Relaxed structures: Pt2Si on AlGaAs2(001)

The contact is strained to fit the semiconductor's face, in one or more orientations, and the learned potential PET-MAD chose the terminations. DFT then relaxed each cell, with the semiconductor's middle held.

A periodic cell with two interfaces (Al20As32Ga16Pt40Si16), relaxed in r2SCAN:
124
Lattice="8.0294 0 0 0 8.0294 0 2.0067 -2.0356 37.705" pbc="T T T"
As 2.007 0 0
As 6.022 0 0
As 2.007 4.015 0
As 6.022 4.015 0
Al 2.007 2.007 1.411
Al 6.022 2.007 1.411
Al 2.007 6.022 1.411
Al 6.022 6.022 1.411
As 4.015 2.007 2.822
As 8.029 2.007 2.822
As 4.015 6.022 2.822
As 8.029 6.022 2.822
Ga 4.015 0 4.245
Ga 8.029 0 4.245
Ga 4.015 4.015 4.245
Ga 8.029 4.015 4.245
As 2.007 -0.004 5.668
As 6.022 -0.004 5.668
As 2.007 4.012 5.668
As 6.022 4.011 5.668
Al 2.007 2.003 7.089
Al 6.022 2.003 7.089
Al 2.007 6.018 7.09
Al 6.022 6.018 7.09
As 4.015 2 8.51
As 8.03 2 8.51
As 4.015 6.015 8.511
As 8.029 6.015 8.511
Ga 4.015 -0.007 9.935
Ga 8.03 -0.007 9.935
Ga 4.015 4.007 9.935
Ga 8.03 4.007 9.935
As 2.008 -0.014 11.355
As 6.023 -0.014 11.356
As 2.008 4.001 11.355
As 6.022 4.001 11.355
Al 2.007 1.993 12.868
Al 6.022 1.993 12.868
Al 2.007 6.007 12.868
Al 6.022 6.007 12.868
Pt 2.006 -0.017 14.476
Pt 6.021 -0.017 14.476
Pt 4.014 1.99 14.462
Pt 8.029 1.99 14.462
Pt 2.006 3.998 14.476
Pt 6.021 3.998 14.476
Pt 4.014 6.005 14.462
Pt 8.029 6.005 14.462
Si 4.014 -0.018 15.845
Si 8.028 -0.018 15.845
Si 4.014 3.996 15.845
Si 8.028 3.996 15.845
Pt 2.006 -0.02 17.382
Pt 6.021 -0.02 17.382
Pt 4.013 1.988 17.406
Pt 8.028 1.988 17.406
Pt 2.006 3.995 17.382
Pt 6.021 3.995 17.382
Pt 4.013 6.002 17.405
Pt 8.028 6.002 17.405
Si 2.006 1.987 18.804
Si 6.021 1.987 18.804
Si 2.006 6.002 18.804
Si 6.021 6.002 18.804
Pt 2.006 -0.021 20.27
Pt 6.02 -0.021 20.269
Pt 4.013 1.986 20.269
Pt 8.028 1.986 20.269
Pt 2.006 3.994 20.27
Pt 6.02 3.994 20.269
Pt 4.013 6.001 20.27
Pt 8.028 6.001 20.269
Si 4.013 -0.021 21.735
Si 8.028 -0.021 21.735
Si 4.013 3.993 21.735
Si 8.028 3.993 21.735
Pt 4.013 1.986 23.134
Pt 8.028 1.986 23.134
Pt 4.013 6.001 23.134
Pt 8.028 6.001 23.134
Pt 2.006 -0.022 23.157
Pt 6.02 -0.022 23.157
Pt 2.006 3.993 23.157
Pt 6.02 3.993 23.157
Si 2.006 1.985 24.694
Si 6.02 1.985 24.694
Si 2.006 6 24.694
Si 6.02 6 24.694
Pt 2.006 -0.022 26.064
Pt 6.021 -0.022 26.064
Pt 4.013 1.984 26.077
Pt 8.028 1.984 26.077
Pt 2.006 3.992 26.064
Pt 6.021 3.992 26.063
Pt 4.013 5.999 26.077
Pt 8.028 5.999 26.077
Al 4.013 -0.023 27.67
Al 8.028 -0.023 27.67
Al 4.014 3.992 27.67
Al 8.028 3.992 27.67
As 2.006 -0.026 29.183
As 6.021 -0.026 29.183
As 2.006 3.989 29.183
As 6.021 3.989 29.183
Ga 2.007 1.981 30.603
Ga 6.021 1.981 30.603
Ga 2.007 5.996 30.603
Ga 6.021 5.996 30.603
As 4.014 1.979 32.028
As 8.029 1.979 32.028
As 4.014 5.994 32.028
As 8.029 5.994 32.028
Al 4.014 -0.028 33.449
Al 8.029 -0.028 33.449
Al 4.014 3.986 33.449
Al 8.029 3.986 33.449
As 2.007 -0.028 34.861
As 6.021 -0.028 34.861
As 2.007 3.986 34.861
As 6.021 3.986 34.861
Ga 2.007 1.979 36.283
Ga 6.021 1.979 36.283
Ga 2.007 5.994 36.283
Ga 6.021 5.994 36.283

A periodic cell with two interfaces (Al20As32Ga16Pt40Si16), relaxed in r2SCAN:
124
Lattice="8.0294 0 0 0 8.0294 0 -2.0122 1.9823 37.7064" pbc="T T T"
As 2.007 0 0
As 6.022 0 0
As 2.007 4.015 0
As 6.022 4.015 0
Al 2.007 2.007 1.411
Al 6.022 2.007 1.411
Al 2.007 6.022 1.411
Al 6.022 6.022 1.411
As 0 2.007 2.822
As 4.015 2.007 2.822
As 0 6.022 2.822
As 4.015 6.022 2.822
Ga 0 4.015 4.245
Ga 4.015 4.015 4.245
Ga 0 8.029 4.245
Ga 4.015 8.029 4.245
As 2.007 4.011 5.67
As 6.022 4.011 5.67
As 2.007 8.025 5.67
As 6.022 8.025 5.67
Al 2.007 2.002 7.091
Al 6.022 2.002 7.091
Al 2.007 6.017 7.091
Al 6.022 6.017 7.091
As 0 2 8.51
As 4.015 2 8.51
As 0 6.014 8.51
As 4.015 6.014 8.51
Ga 0.001 4.006 9.933
Ga 4.015 4.006 9.933
Ga 0.001 8.021 9.933
Ga 4.015 8.021 9.933
As 2.008 4 11.353
As 6.023 4 11.352
As 2.008 8.015 11.352
As 6.023 8.015 11.352
Al 2.006 1.992 12.864
Al 6.021 1.992 12.864
Al 2.006 6.007 12.864
Al 6.021 6.007 12.864
Pt -0.002 1.99 14.459
Pt 4.013 1.99 14.459
Pt 2.005 3.998 14.473
Pt 6.019 3.998 14.473
Pt -0.002 6.005 14.459
Pt 4.013 6.005 14.459
Pt 2.005 8.012 14.473
Pt 6.019 8.012 14.473
Si -0.003 3.996 15.842
Si 4.012 3.996 15.842
Si -0.003 8.011 15.842
Si 4.012 8.011 15.842
Pt -0.003 1.987 17.403
Pt 4.011 1.987 17.403
Pt 2.004 3.994 17.38
Pt 6.019 3.994 17.38
Pt -0.003 6.002 17.403
Pt 4.011 6.002 17.403
Pt 2.004 8.009 17.38
Pt 6.019 8.009 17.38
Si 2.004 1.986 18.801
Si 6.019 1.986 18.801
Si 2.004 6.001 18.801
Si 6.019 6.001 18.801
Pt -0.004 1.986 20.267
Pt 4.011 1.986 20.267
Pt 2.003 3.994 20.267
Pt 6.018 3.994 20.267
Pt -0.004 6.001 20.267
Pt 4.011 6.001 20.267
Pt 2.003 8.008 20.267
Pt 6.018 8.008 20.267
Si -0.004 3.993 21.733
Si 4.01 3.993 21.733
Si -0.004 8.008 21.733
Si 4.01 8.008 21.733
Pt -0.005 1.986 23.131
Pt 4.01 1.986 23.131
Pt -0.005 6.001 23.131
Pt 4.01 6.001 23.131
Pt 2.003 3.994 23.154
Pt 6.017 3.994 23.155
Pt 2.003 8.008 23.154
Pt 6.017 8.008 23.155
Si 2.003 1.986 24.692
Si 6.017 1.986 24.692
Si 2.003 6.001 24.692
Si 6.017 6.001 24.692
Pt -0.005 1.986 26.075
Pt 4.01 1.986 26.075
Pt 2.002 3.994 26.062
Pt 6.017 3.994 26.062
Pt -0.005 6.001 26.075
Pt 4.01 6.001 26.075
Pt 2.002 8.008 26.062
Pt 6.017 8.008 26.062
Al -0.005 3.993 27.67
Al 4.01 3.993 27.67
Al -0.005 8.008 27.67
Al 4.01 8.008 27.67
As 2.002 3.991 29.182
As 6.017 3.991 29.182
As 2.002 8.006 29.182
As 6.017 8.006 29.182
Ga 2.003 1.983 30.604
Ga 6.017 1.983 30.604
Ga 2.003 5.998 30.604
Ga 6.017 5.998 30.604
As -0.004 1.983 32.03
As 4.01 1.983 32.029
As -0.004 5.997 32.029
As 4.01 5.997 32.029
Al -0.005 3.99 33.451
Al 4.01 3.99 33.451
Al -0.005 8.004 33.451
Al 4.01 8.004 33.451
As 2.003 3.99 34.862
As 6.017 3.99 34.862
As 2.003 8.004 34.862
As 6.017 8.004 34.862
Ga 2.003 1.982 36.284
Ga 6.017 1.982 36.284
Ga 2.003 5.997 36.284
Ga 6.017 5.997 36.284
